Relaxed structures from a DFT study of the aqueous cleavage of the Si-C bond of Si(OH)3-CH2SiH3 (a cluster model of SiC or SiCO) by HF2⁻; 2 further explicit waters

They can include metastable forms and fragments. Learned potentials proposed many of the starting structures.

The reactants' complex (1 C, 2 F, 13 H, 5 O and 2 Si atoms, charge -1, singlet), relaxed in B3LYP-D4 in a continuum of water:
23
pbc="F F F"
O 0.77 0.375 1.166
Si -0.215 0.912 -0.042
O -1.793 0.736 0.399
O 0.081 0.108 -1.449
C 0.15 2.699 -0.337
Si 1.882 3.147 -0.887
F 0.79 -3.595 0.514
F 0.267 -2.044 2.134
O -2.333 -1.583 1.719
O -0.597 -2.518 -1.551
H 0.617 -0.526 1.544
H -2.053 -0.102 0.862
H -0.162 -0.852 -1.508
H -0.554 3.074 -1.102
H -0.066 3.255 0.592
H 2.895 2.708 0.109
H 2.215 2.513 -2.19
H 2.017 4.619 -1.052
H 0.565 -2.888 1.278
H -2.653 -2.269 1.112
H -1.403 -1.841 1.928
H -0.344 -2.947 -2.383
H -0.077 -2.979 -0.855

The products' complex (1 C, 2 F, 13 H, 5 O and 2 Si atoms, charge -1, singlet), relaxed in B3LYP-D4 in a continuum of water:
23
pbc="F F F"
O 0.691 1.939 -0.605
Si 1.251 1.92 0.906
O 0.428 0.953 1.91
O 2.848 1.592 0.957
C 0.038 -1.798 -0.739
Si 1.315 -2.326 0.517
F 1.21 3.426 1.498
F -1.743 1.595 -1.037
O -2.099 0.467 1.253
O -2.172 -0.085 -2.999
H -0.304 1.81 -0.799
H -0.535 0.753 1.719
H 3.142 0.706 0.698
H 0.475 -1.779 -1.75
H -0.813 -2.498 -0.742
H 2.475 -1.393 0.527
H 0.747 -2.369 1.889
H 1.841 -3.682 0.201
H -0.342 -0.793 -0.508
H -2.073 0.904 0.353
H -2.726 0.988 1.777
H -2.001 0.544 -2.248
H -1.653 -0.872 -2.778

An intermediate (1 C, 2 F, 13 H, 5 O and 2 Si atoms, charge -1, singlet), relaxed in B3LYP-D4 in a continuum of water:
23
pbc="F F F"
O 0.36 0.768 1.164
Si 0.866 -0.166 -0.153
O -0.642 0.455 -0.977
O 1.801 0.536 -1.376
C 0.343 -1.959 -0.329
Si -0.713 -2.594 1.073
F 2.317 -0.592 0.726
F -1.266 2.728 -0.995
O -2.215 1.04 2.095
O 1.287 3.23 -1.962
H 0.974 0.728 1.91
H -0.766 0.114 -1.874
H 2.751 0.395 -1.247
H 1.237 -2.602 -0.382
H -0.231 -2.108 -1.259
H -1.016 -4.043 0.912
H -0.034 -2.426 2.386
H -2.015 -1.878 1.143
H -0.978 1.669 -0.974
H -2.665 0.224 1.831
H -1.302 0.937 1.738
H 0.36 3.248 -1.649
H 1.545 2.295 -1.801

An intermediate (1 C, 2 F, 13 H, 5 O and 2 Si atoms, charge -1, singlet), relaxed in B3LYP-D4 in a continuum of water:
23
pbc="F F F"
O 0.45 -2.429 -1.786
Si -0.135 -1.356 -0.813
O 0.068 -1.65 0.761
O -1.267 -0.343 -1.209
C 1.034 1.914 0.745
Si 2.141 0.803 -0.242
F -2.106 0.161 -3.39
F 1.967 -4.188 -1.294
O -1.386 -0.345 2.539
O -2.567 1.15 0.604
H -1.73 -0.071 -2.457
H -0.458 -1.139 1.449
H 1.297 -3.404 -1.493
H 1.643 2.683 1.248
H 0.488 1.343 1.51
H 3.049 -0.037 0.57
H 2.887 1.501 -1.315
H 1.295 -0.191 -1.027
H -2.089 0.638 -0.104
H 0.306 2.417 0.09
H -0.836 0.209 3.114
H -1.859 0.29 1.94
H -2.195 2.044 0.56
